Relaxed point defects in Ca2SiS4 (Pnma)

Each is one defect in a periodic cell, named by the atoms that it adds and removes. Nearby atoms may have rearranged, and its site needn't be the most stable one. Unless it was free, the lattice is the bulk crystal's, which may come from another functional.

Ca in place of one S atom (Ca17S31Si8, charge +4), relaxed in r2SCAN:
56
Lattice="0 8.192 -6.2183 0 8.192 6.2183 13.5813 0 0" pbc="T T T"
Ca 13.459 8.187 -6.064
S 9.114 7.803 -4.834
S 2.167 7.761 -4.455
S 12.799 6.075 -4.41
Si 1.186 6.041 -3.636
Ca 3.066 10.053 -3.182
Ca 6.924 8.282 -3.127
Ca 10.404 6.115 -2.992
Si 12.292 10.299 -2.574
S 11.228 3.592 -1.833
S 11.297 8.581 -1.79
S 0.715 10.335 -1.787
S 11.297 11.954 -1.684
S 1.341 6.035 -1.515
S 7.884 6.144 -1.526
S 4.498 12.042 -1.508
S 7.899 14.333 -1.546
S 4.448 3.579 -1.443
S 4.58 8.669 -1.445
S 7.499 2.039 -1.321
S 7.538 10.316 -1.336
Ca 4.065 6.157 -0.655
Si 5.53 1.97 -0.566
Si 5.57 10.347 -0.58
Ca 13.39 4.049 -0.251
Ca 13.552 8.166 -0.257
Ca 9.893 1.973 0.081
Ca 9.919 10.232 0.098
Ca 13.441 12.194 0.104
Ca 3.781 14.272 0.361
Si 8.087 6.131 0.553
Si 8.081 14.318 0.569
S 9.089 4.446 1.347
S 6.013 6.146 1.4
S 9.094 7.799 1.373
S 9.07 12.622 1.391
S 5.442 2.023 1.53
S 12.354 2.167 1.532
S 12.381 10.02 1.536
S 5.465 10.301 1.511
S 6.148 14.362 1.513
S 2.351 7.602 1.565
S 12.79 6.137 1.684
S 2.16 12.547 1.708
Si 0.889 6.645 2.686
Ca 6.95 4.006 3.034
Ca 3.036 10.21 2.982
Ca 6.976 8.307 3.054
Ca 6.846 12.23 3.098
Ca 10.367 6.095 3.278
Ca 4.062 6.208 3.277
Si 12.287 10.08 3.64
S 1.413 6.013 4.545
S 11.326 8.411 4.546
S 0.691 10.085 4.479
S 4.542 8.406 4.785

Ca in place of one S atom (Ca17S31Si8, charge -2), loosely relaxed in r2SCAN:
56
Lattice="0 8.192 -6.2183 0 8.192 6.2183 13.5813 0 0" pbc="T T T"
S 9.072 7.79 -4.726
S 12.772 6.172 -4.602
S 5.553 10.118 -4.634
S 2.345 7.762 -4.531
Si 1.177 6.136 -3.797
Ca 3.174 10.091 -3.096
Ca 6.777 12.254 -3.122
Ca 6.829 4.001 -3.018
Ca 10.543 6.123 -2.971
Ca 6.848 8.212 -2.937
Si 12.32 10.256 -2.593
S 4.282 12.429 -2.234
S 11.269 8.585 -1.773
S 0.711 10.241 -1.796
S 11.223 3.65 -1.744
S 1.145 6.121 -1.685
S 11.297 11.913 -1.721
S 8.082 6.101 -1.485
S 4.608 8.494 -1.407
S 8.151 14.228 -1.442
S 4.509 3.631 -1.318
S 7.398 10.339 -1.263
S 1.332 14.334 -1.303
S 7.559 2.007 -1.23
Si 5.556 1.957 -0.502
Ca 3.565 6.2 -0.38
Si 5.323 10.388 -0.279
Ca 13.479 4.172 -0.198
Ca 13.523 8.138 -0.11
Ca 0.014 12.331 -0.091
Ca 9.801 10.241 0.039
Ca 3.688 13.901 0.119
Ca 9.94 1.99 0.172
Si 8.049 6.14 0.623
Si 8.091 14.269 0.668
S 6.039 6.176 1.383
S 9.104 7.803 1.444
S 2.25 8.017 1.351
S 12.406 2.075 1.517
S 9.043 4.437 1.452
S 12.267 10.204 1.524
S 9.101 12.596 1.523
S 6.118 14.282 1.487
Si 1.363 5.917 1.567
S 12.769 6.131 1.584
S 2.11 12.484 1.778
S 5.751 9.999 1.899
Ca 3.17 10.208 2.979
Ca 10.586 6.115 3.194
Ca 3.401 6.56 3.274
Ca 6.998 8.088 3.281
Si 12.291 10.18 3.627
S 0.705 10.243 4.41
S 11.318 8.511 4.543
S 4.596 8.402 4.914
Ca 0.13 8.151 6.143

Ca in place of one S atom (Ca17S31Si8, charge -4), loosely relaxed in r2SCAN:
56
Lattice="0 8.192 -6.2183 0 8.192 6.2183 13.5813 0 0" pbc="T T T"
Ca 0.021 8.223 -6.169
S 9.175 7.741 -4.924
S 5.502 10.151 -4.628
S 12.857 6.144 -4.498
S 2.307 7.855 -4.432
Si 1.246 6.153 -3.692
Ca 10.567 6.079 -3.113
Ca 7.007 8.099 -3.107
Ca 3.231 10.032 -2.947
Ca 6.53 12.262 -2.9
Si 12.33 10.286 -2.567
S 11.262 3.652 -1.773
S 8.296 6.032 -1.829
S 11.366 8.534 -1.83
S 0.732 10.271 -1.792
S 3.904 12.315 -1.803
S 11.35 11.926 -1.658
S 1.299 6.12 -1.577
S 7.931 10.116 -1.626
S 8.069 14.249 -1.546
S 4.551 3.735 -1.358
S 4.883 8.531 -1.374
S 7.507 1.966 -1.272
S 1.19 14.447 -1.166
Si 5.521 2.037 -0.506
Si 5.911 10.4 -0.548
Ca 13.489 4.199 -0.206
Ca 3.757 6.31 -0.169
Ca 13.557 8.145 -0.15
Ca 0.068 12.332 -0.045
Ca 9.932 10.042 0.105
Ca 9.883 2.086 0.175
Ca 3.621 14.138 0.216
Si 7.766 5.966 0.412
Si 8.133 14.226 0.546
S 9.141 12.523 1.333
S 8.95 7.727 1.386
S 2.166 8.051 1.423
S 6.156 14.249 1.369
S 12.39 2.149 1.535
S 8.906 4.28 1.524
S 12.657 6.174 1.493
Si 1.253 5.953 1.628
S 12.38 10.202 1.552
S 5.714 10.157 1.705
S 2.188 12.538 1.828
S 5.406 6.178 1.983
Ca 10.4 6.043 3.035
Ca 3.207 10.226 2.975
Ca 6.821 8.11 3.148
Ca 6.929 12.213 3.131
Ca 3.225 6.496 3.417
Si 12.33 10.154 3.66
S 11.321 8.507 4.534
S 0.742 10.236 4.465
S 4.489 8.519 4.916

Ca in place of one S atom (Ca17S31Si8, charge +3, atomic moments summing to 0.4 μB), relaxed in r2SCAN:
56
Lattice="0 8.192 -6.2183 0 8.192 6.2183 13.5813 0 0" pbc="T T T"
S 9.004 7.862 -4.723
S 5.313 10.24 -4.656
S 12.395 10.241 -4.579
S 2.157 7.993 -4.457
S 12.792 6.188 -4.354
Si 1.193 6.228 -3.593
Ca 6.825 4.113 -3.072
Ca 6.742 8.187 -3.044
Ca 6.741 12.295 -3.045
Ca 10.386 6.176 -2.925
Ca 2.973 10.239 -2.731
Si 12.255 10.241 -2.478
S 11.24 3.723 -1.664
S 11.356 8.544 -1.59
S 11.357 11.939 -1.59
S 7.975 6.142 -1.465
S 1.256 6.27 -1.49
S 1.258 14.213 -1.49
S 7.974 14.34 -1.465
S 4.448 3.687 -1.404
S 7.511 10.242 -1.357
S 7.531 2.049 -1.311
S 4.515 8.55 -1.274
S 4.512 11.932 -1.274
Si 5.594 2.049 -0.552
Si 5.575 10.241 -0.484
Ca 13.377 4.199 0.002
Ca 3.725 6.123 -0.019
Ca 3.725 14.357 -0.018
Ca 13.376 16.283 0.001
Ca 2.749 2.048 0.156
Ca 9.866 2.05 0.226
Ca 13.471 8.125 0.18
Ca 9.83 10.242 0.183
Ca 13.473 12.357 0.178
Si 8.025 6.129 0.642
Si 8.025 14.353 0.642
S 9.005 4.429 1.496
S 6.041 6.143 1.457
S 9.057 7.81 1.468
S 9.058 12.673 1.468
S 6.041 14.337 1.458
S 5.602 10.241 1.619
S 12.366 10.242 1.631
S 2.157 4.297 1.76
S 2.223 7.717 1.764
S 2.223 12.764 1.766
S 12.792 6.102 1.866
Si 1.194 6.062 2.625
Ca 3.082 10.24 2.805
Ca 6.824 8.177 3.146
Ca 10.386 6.117 3.294
Si 12.247 10.242 3.74
S 11.239 8.569 4.554
S 0.715 10.24 4.551
S 4.449 8.602 4.814

Ca in place of one S atom (Ca17S31Si8, charge +1, atomic moments summing to 0.3 μB), loosely relaxed in r2SCAN:
56
Lattice="0 8.192 -6.2183 0 8.192 6.2183 13.5813 0 0" pbc="T T T"
Ca 13.353 8.104 -6.142
S 8.984 7.861 -4.723
S 12.353 10.243 -4.587
S 12.817 6.067 -4.391
S 2.127 8.012 -4.418
Si 1.196 6.216 -3.593
Ca 6.808 4.104 -3.113
Ca 6.699 8.192 -3.059
Ca 6.695 12.289 -3.06
Ca 10.446 6.233 -2.911
Si 12.619 10.242 -2.4
Ca 2.362 10.238 -2.291
S 11.232 3.734 -1.631
S 11.421 8.556 -1.611
S 11.423 11.928 -1.609
S 7.98 6.14 -1.478
S 1.236 6.248 -1.484
S 1.238 14.236 -1.485
S 7.979 14.342 -1.478
S 7.583 2.049 -1.393
S 4.467 3.681 -1.419
S 4.449 8.552 -1.36
S 7.456 10.243 -1.355
S 4.445 11.927 -1.358
Si 5.649 2.049 -0.597
Si 5.482 10.24 -0.541
Ca 3.701 6.124 -0.05
Ca 3.702 14.357 -0.05
Ca 13.356 4.187 0.076
Ca 0.027 8.296 0.113
Ca 9.904 10.243 0.06
Ca 0.032 12.186 0.111
Ca 2.815 2.048 0.294
Ca 9.893 2.05 0.254
Si 8.029 6.138 0.634
Si 8.029 14.343 0.634
S 6.031 6.149 1.428
S 6.032 14.331 1.429
S 5.42 2.047 1.497
S 8.983 4.429 1.497
S 9.062 7.808 1.464
S 9.063 12.674 1.465
S 5.535 10.24 1.571
S 12.307 10.243 1.691
S 2.129 4.278 1.801
S 12.817 6.222 1.828
S 2.294 7.682 1.787
S 2.297 12.802 1.791
Si 1.197 6.075 2.625
Ca 2.984 10.24 2.749
Ca 6.807 8.185 3.105
Ca 10.444 6.059 3.307
Si 12.245 10.241 3.784
S 11.231 8.557 4.587
S 0.722 10.24 4.596
S 4.467 8.609 4.799

Ca in place of one S atom (Ca17S31Si8, charge -1, atomic moments summing to 0.4 μB), loosely relaxed in r2SCAN:
56
Lattice="0 8.192 -6.2183 0 8.192 6.2183 13.5813 0 0" pbc="T T T"
S 9.052 7.793 -4.726
S 12.808 6.167 -4.563
S 5.564 10.118 -4.636
S 2.356 7.695 -4.546
Si 1.2 6.102 -3.749
Ca 3.161 10.068 -3.159
Ca 6.778 12.235 -3.112
Ca 10.515 6.123 -2.982
Ca 6.821 8.213 -2.93
Si 12.33 10.256 -2.594
S 4.241 12.397 -2.285
S 11.278 8.588 -1.771
S 0.727 10.257 -1.801
S 11.234 3.661 -1.725
S 11.313 11.924 -1.737
S 1.165 6.118 -1.634
S 8.043 6.091 -1.492
S 1.351 14.357 -1.513
S 4.567 8.558 -1.381
S 8.124 14.226 -1.445
S 4.496 3.63 -1.311
S 7.56 2.037 -1.24
S 7.395 10.329 -1.248
Si 5.567 1.965 -0.499
Ca 3.656 6.22 -0.387
Si 5.333 10.438 -0.26
Ca 13.474 4.131 -0.148
Ca 13.502 8.211 -0.095
Ca 0.022 12.363 -0.123
Ca 9.802 10.257 0.033
Ca 3.701 13.846 0.065
Ca 9.934 1.983 0.174
Si 8.052 6.139 0.612
Si 8.071 14.273 0.668
S 6.037 6.187 1.399
S 9.111 7.801 1.421
S 2.219 7.939 1.376
S 12.42 2.049 1.516
S 9.032 4.439 1.453
S 12.273 10.241 1.527
S 9.085 12.599 1.517
S 6.094 14.287 1.477
S 12.73 6.165 1.559
S 2.109 12.471 1.773
Si 1.274 5.901 1.866
S 5.702 9.958 1.9
Ca 3.155 10.197 3.011
Ca 10.537 6.118 3.206
Ca 3.641 6.576 3.174
Ca 6.797 12.184 3.166
Ca 7.048 8.12 3.286
Si 12.291 10.193 3.632
S 0.706 10.251 4.422
S 11.33 8.509 4.536
S 4.595 8.405 4.931
Ca 0.143 8.127 6.12

Ca in place of one S atom (Ca17S31Si8, charge -3, atomic moments summing to 0.4 μB), loosely relaxed in r2SCAN:
56
Lattice="0 8.192 -6.2183 0 8.192 6.2183 13.5813 0 0" pbc="T T T"
S 9.097 7.756 -4.766
S 12.75 6.161 -4.548
S 5.521 10.155 -4.536
S 2.262 7.864 -4.439
Si 1.167 6.151 -3.774
Ca 6.832 8.108 -3.067
Ca 10.484 6.113 -2.944
Ca 3.277 10.1 -2.931
Ca 6.633 12.151 -2.825
Si 12.313 10.28 -2.574
S 4.034 12.508 -1.997
S 11.244 3.645 -1.752
S 11.33 8.569 -1.772
S 0.719 10.294 -1.82
S 1.184 6.098 -1.666
S 11.309 11.926 -1.667
S 8.023 6.019 -1.466
S 7.924 9.98 -1.501
S 8.106 14.234 -1.487
S 4.504 3.69 -1.396
S 7.51 1.977 -1.267
S 4.764 8.475 -1.323
S 1.221 14.495 -1.28
Si 5.874 10.312 -0.577
Si 5.508 2.003 -0.47
Ca 3.629 6.183 -0.371
Ca 13.483 4.174 -0.198
Ca 13.565 8.15 -0.17
Ca 0.052 12.395 -0.117
Ca 0.038 0.036 0.026
Ca 9.86 2.01 0.144
Ca 3.614 14.194 0.146
Ca 9.948 10.175 0.171
Si 8.096 14.247 0.625
Si 7.975 6.041 0.659
S 2.249 8.022 1.293
S 6.113 14.224 1.424
S 12.325 2.136 1.533
S 8.934 4.353 1.542
S 5.972 6.067 1.472
S 12.706 6.174 1.513
S 9.026 7.732 1.454
S 12.396 10.205 1.546
S 9.094 12.569 1.497
Si 1.306 5.943 1.56
S 5.739 10.088 1.68
S 2.137 12.552 1.732
Ca 3.208 10.24 2.919
Ca 10.534 6.078 3.178
Ca 6.878 8.124 3.205
Ca 6.811 12.165 3.169
Ca 3.304 6.575 3.277
Si 12.335 10.173 3.648
S 0.741 10.242 4.443
S 11.315 8.516 4.53
S 4.549 8.447 4.821

Si in place of one S atom (Ca16S31Si9, charge -2), loosely relaxed in r2SCAN:
56
Lattice="0 8.192 -6.2183 0 8.192 6.2183 13.5813 0 0" pbc="T T T"
S 9.071 7.805 -4.817
S 5.601 10.144 -4.72
S 2.287 7.794 -4.56
S 12.255 10.218 -4.606
S 12.842 6.163 -4.532
Si 1.248 6.135 -3.711
Ca 3.087 10.129 -3.175
Ca 6.798 4.1 -3.106
Ca 6.845 8.186 -3.11
Ca 10.537 6.135 -3.008
Si 12.295 10.217 -2.501
S 11.269 8.54 -1.652
S 0.683 10.189 -1.691
S 11.292 11.916 -1.665
S 11.296 3.768 -1.637
S 1.211 6.154 -1.616
S 4.58 3.725 -1.462
S 8.104 6.142 -1.536
S 8.019 14.298 -1.544
S 7.542 2.028 -1.411
S 4.637 8.501 -1.415
S 7.54 10.303 -1.43
S 4.499 11.858 -1.379
Si 5.544 2.034 -0.61
Si 5.575 10.22 -0.567
Ca 3.616 14.303 -0.193
Ca 3.614 6.195 -0.068
Ca 0.027 12.339 -0.073
Ca 0.032 0.065 -0.001
Ca 9.867 2.073 0.117
Ca 0.069 4.125 0.134
Ca 13.549 8.178 0.08
Ca 9.865 10.248 0.109
Si 8.075 6.161 0.582
Si 8.028 14.324 0.566
S 6.081 6.193 1.315
S 9.089 7.839 1.436
S 9.049 12.651 1.429
S 6.046 14.334 1.368
S 9.008 4.455 1.466
S 5.597 10.224 1.548
Si 2.496 4.295 1.647
S 12.281 10.316 1.59
S 2.198 7.941 1.685
S 2.245 12.625 1.663
S 12.818 6.189 1.757
Si 1.377 6.006 2.476
Ca 6.592 4.113 3.028
Ca 3.069 10.221 3.004
Ca 6.799 8.171 3.1
Ca 10.535 6.144 3.212
Si 12.297 10.285 3.704
S 0.694 10.308 4.486
S 11.292 8.592 4.551
S 1.166 6.256 4.677
S 4.546 8.533 4.764

Si in place of one Ca atom (Ca15S32Si9, charge +2), loosely relaxed in r2SCAN:
56
Lattice="0 8.192 -6.2183 0 8.192 6.2183 13.5813 0 0" pbc="T T T"
Si 13.372 8.494 -5.896
S 1.795 8.143 -4.868
S 12.729 6.549 -4.841
S 9.063 7.812 -4.757
S 12.394 10.128 -4.686
Si 1.1 6.326 -3.837
Ca 3.123 10.372 -3.271
Ca 6.779 8.197 -3.109
Ca 10.449 6.09 -3.003
Si 12.387 10.09 -2.474
S 11.321 11.794 -1.793
S 1.123 6.281 -1.749
S 0.773 10.208 -1.711
S 11.373 3.616 -1.596
S 11.357 8.45 -1.643
S 4.489 3.766 -1.46
S 8.062 6.142 -1.531
S 4.464 8.596 -1.507
S 4.515 11.971 -1.45
S 7.502 2.08 -1.428
S 7.491 10.241 -1.366
S 0.756 1.725 -1.272
Si 5.516 2.086 -0.611
Si 5.488 10.257 -0.609
Ca 3.736 6.208 -0.157
Ca 13.571 12.384 -0.165
Ca 3.708 14.387 -0.231
Ca 0.052 4.18 -0.009
Ca 0.018 8.207 0.072
Ca 9.851 10.201 0.117
Ca 9.75 2.027 0.161
Si 8.078 6.143 0.581
Si 8.047 14.338 0.57
S 6.046 14.357 1.341
S 9.079 4.448 1.434
S 6.086 6.145 1.353
S 9.056 12.636 1.408
S 5.549 2.06 1.498
S 9.106 7.816 1.462
S 5.458 10.25 1.502
S 2.282 4.519 1.62
S 2.137 12.849 1.626
S 12.857 6.14 1.733
S 2.28 7.866 1.66
S 12.459 10.182 1.794
Si 1.277 6.184 2.523
Ca 3.065 10.254 3.01
Ca 6.801 4.111 3.112
Ca 6.767 8.208 3.069
Ca 6.75 12.304 3.063
Ca 10.498 6.079 3.226
Si 12.419 10.125 3.886
S 1.237 6.226 4.615
S 8.073 6.182 4.68
S 4.508 8.596 4.753
S 11.665 8.361 4.97

One interstitial Ca atom (Ca33S64Si16, charge +2), relaxed in r2SCAN:
113
Lattice="0 -8.192 -12.4366 0 8.192 -12.4366 13.5813 -8.192 0" pbc="T T T"
S 2.243 -0.357 -23.201
Si 1.249 -2.04 -22.35
Ca 6.811 -4.088 -21.818
Si 12.309 -6.145 -21.159
S 0.73 2.047 -20.398
S 11.327 -7.84 -20.304
S 11.327 -4.449 -20.304
S 1.253 -2.089 -20.234
S 8.037 -2.088 -20.186
S 7.572 -6.145 -20.057
S 4.478 -4.512 -20.126
S 4.512 0.356 -20.098
Si 5.634 -6.145 -19.291
Ca 3.721 -2.03 -18.787
Ca 0.04 0.006 -18.659
Ca 9.942 -6.144 -18.506
Si 8.054 -2.08 -18.076
S 6.06 -2.089 -17.29
S 9.052 -8.524 -17.22
S 5.385 -6.146 -17.181
S 9.05 -3.766 -17.218
S 12.384 -6.145 -17.068
S 2.197 -3.876 -17.01
S 2.308 -0.457 -16.958
S 12.849 -10.207 -16.897
Si 1.247 -2.101 -16.127
Ca 3.072 2.046 -15.659
Ca 6.771 -0.016 -15.572
Ca 6.812 -8.193 -15.538
Ca 6.809 -4.097 -15.539
Ca 10.468 -10.226 -15.424
Ca 10.468 -2.065 -15.423
Ca 3.06 -6.151 -15.241
Si 12.332 -6.145 -14.958
S 0.737 2.048 -14.156
S 11.267 -12.645 -14.128
S 11.321 -7.83 -14.119
S 0.636 -6.145 -14.106
S 11.32 -4.461 -14.119
S 8.026 -10.234 -13.973
S 1.282 -2.149 -14.03
S 8.025 -2.057 -13.973
S 1.28 6.243 -14.029
S 4.508 0.358 -13.88
S 7.505 2.047 -13.869
S 4.507 3.734 -13.881
S 4.618 -7.85 -13.793
S 7.576 -6.144 -13.834
S 4.614 -4.446 -13.795
Si 5.529 2.047 -13.066
Si 5.628 -6.146 -12.969
Ca 3.72 -10.244 -12.535
Ca 3.721 -2.051 -12.535
Ca 0.008 -0.036 -12.487
Ca 0.005 4.129 -12.485
Ca 13.509 -12.294 -12.391
Ca 13.507 0.005 -12.389
Ca 9.91 -6.146 -12.307
Ca 9.837 2.048 -12.348
Si 8.053 -10.228 -11.863
Si 8.054 -2.062 -11.863
S 6.071 -10.228 -11.052
S 6.071 -2.063 -11.051
S 9.052 -11.929 -11.031
S 9.073 -8.558 -11.013
S 9.073 -3.733 -11.013
S 9.052 -0.361 -11.031
S 5.597 -6.146 -10.872
S 12.406 -6.146 -10.862
S 5.576 2.048 -10.944
S 12.27 -14.336 -10.832
S 2.243 -3.742 -10.765
S 2.258 -0.384 -10.793
S 2.255 4.476 -10.791
S 12.845 -10.213 -10.698
S 12.844 -2.076 -10.696
Si 1.25 -2.058 -9.914
Ca 3.066 2.046 -9.708
Ca 3.089 -6.145 -9.455
Ca 6.81 -0.009 -9.383
Ca 6.819 -8.201 -9.308
Ca 6.819 -4.091 -9.308
Ca 10.479 -10.279 -9.236
Ca 10.477 -2.011 -9.235
Si 12.266 -6.145 -8.775
S 11.244 -7.813 -7.949
S 11.245 -4.476 -7.948
S 0.716 2.047 -7.912
S 1.253 -2.009 -7.798
S 8.036 -2.01 -7.75
S 4.513 -4.456 -7.663
S 4.478 0.414 -7.689
S 7.495 -6.146 -7.581
Si 5.504 -6.146 -6.804
Ca 3.722 -2.071 -6.353
Ca 13.359 -8.285 -6.238
Ca 0.04 -4.105 -6.221
Ca 13.36 -4.004 -6.238
Ca 9.821 -6.145 -6.086
Ca 2.77 2.047 -6.119
Si 8.054 -2.018 -5.64
S 6.06 -2.008 -4.853
S 9.059 -8.584 -4.803
S 9.057 -3.707 -4.803
S 5.502 -6.146 -4.695
S 12.309 -6.144 -4.646
S 2.198 -0.224 -4.574
S 12.848 -10.274 -4.461
S 2.308 -3.641 -4.52
Si 1.246 -1.998 -3.689
Ca 6.769 -4.082 -3.136
Si 12.252 -6.145 -2.525
S 11.266 -7.838 -1.691

One Ca vacancy (Ca31S64Si16, charge -2), relaxed in r2SCAN:
111
Lattice="0 -8.192 -12.4366 0 8.192 -12.4366 13.5813 -8.192 0" pbc="T T T"
S 2.28 -0.407 -23.159
Si 1.286 -2.076 -22.391
Ca 6.804 -4.091 -21.757
Si 12.353 -6.144 -21.154
S 0.751 2.048 -20.477
S 11.302 -7.837 -20.326
S 11.302 -4.451 -20.326
S 1.249 -2.125 -20.261
S 8.05 -2.039 -20.179
S 4.53 -4.455 -20.092
S 7.52 -6.144 -20.03
S 4.545 0.33 -20.024
Si 5.526 -6.145 -19.248
Ca 3.714 -2.003 -18.791
Ca 0.067 0.023 -18.753
Ca 0 -4.097 -18.646
Ca 9.901 -6.145 -18.548
Si 8.06 -2.052 -18.071
S 6.076 -2.067 -17.27
S 9.075 -8.556 -17.221
S 9.076 -3.733 -17.22
S 5.536 -6.146 -17.139
S 12.355 -6.143 -17.09
S 12.866 -10.205 -16.958
S 2.271 -3.733 -16.981
S 2.276 -0.36 -16.974
Si 1.264 -2.044 -16.139
Ca 3.115 2.047 -15.672
Ca 3.102 -6.144 -15.635
Ca 6.808 -4.097 -15.551
Ca 6.778 -0.001 -15.553
Ca 6.807 -8.194 -15.549
Ca 10.522 -10.248 -15.44
Ca 10.523 -2.041 -15.439
Si 12.323 -6.144 -14.985
S 0.736 -6.145 -14.159
S 0.728 2.048 -14.186
S 11.344 -12.643 -14.096
S 11.309 -7.823 -14.127
S 11.31 -4.465 -14.126
S 8.068 -10.25 -13.963
S 1.237 -2.06 -14.029
S 8.068 -2.04 -13.963
S 1.237 6.155 -14.029
S 4.563 -7.835 -13.891
S 7.555 -6.145 -13.878
S 4.564 -4.455 -13.892
S 4.522 0.356 -13.859
S 4.521 3.74 -13.859
S 7.512 2.048 -13.82
Si 5.573 -6.145 -13.01
Si 5.523 2.048 -13.024
Ca 3.673 -10.21 -12.516
Ca 13.575 -8.187 -12.454
Ca 13.575 -4.102 -12.454
Ca 3.674 -2.079 -12.516
Ca 0.054 -8.165 -12.348
Ca 9.85 -6.143 -12.32
Ca 0.055 -4.125 -12.349
Ca 9.88 2.049 -12.34
Si 8.059 -10.243 -11.849
Si 8.059 -2.046 -11.848
S 6.069 -10.269 -11.072
S 6.069 -2.02 -11.072
S 9.063 -11.933 -11.004
S 9.043 -8.557 -10.992
S 9.042 -3.732 -10.991
S 9.063 -0.355 -11.004
S 5.564 -6.145 -10.947
S 5.553 2.048 -10.91
S 12.263 -14.336 -10.844
S 12.308 -6.144 -10.85
S 2.25 -0.289 -10.795
S 2.25 4.384 -10.795
S 12.849 -10.206 -10.72
S 2.282 -3.69 -10.723
S 12.848 -2.085 -10.72
Si 1.287 -2.022 -9.955
Ca 3.087 2.047 -9.44
Ca 6.679 -8.162 -9.335
Ca 6.677 -4.127 -9.335
Ca 6.803 -0.005 -9.321
Ca 10.503 -10.244 -9.22
Ca 10.503 -2.045 -9.219
Si 12.313 -6.145 -8.736
S 11.312 -7.831 -7.885
S 11.312 -4.459 -7.885
S 0.72 2.047 -7.942
S 1.25 -1.973 -7.825
S 8.049 -2.057 -7.743
S 4.53 0.357 -7.655
S 7.508 -6.144 -7.616
S 4.545 -4.428 -7.587
Si 5.491 -6.145 -6.817
Ca 3.714 -2.095 -6.355
Ca 0.068 -4.117 -6.317
Ca 0 -0.001 -6.209
Ca 9.84 -6.145 -6.127
Si 8.06 -2.045 -5.635
S 9.064 -8.557 -4.777
S 9.063 -3.731 -4.778
S 6.075 -2.03 -4.833
S 5.568 -6.146 -4.671
S 12.311 -6.145 -4.622
S 12.867 -10.275 -4.52
S 2.276 -3.737 -4.536
S 2.271 -0.364 -4.545
Si 1.264 -2.052 -3.702
Ca 6.776 -4.097 -3.119
Si 12.331 -6.145 -2.507
S 11.343 -7.838 -1.658
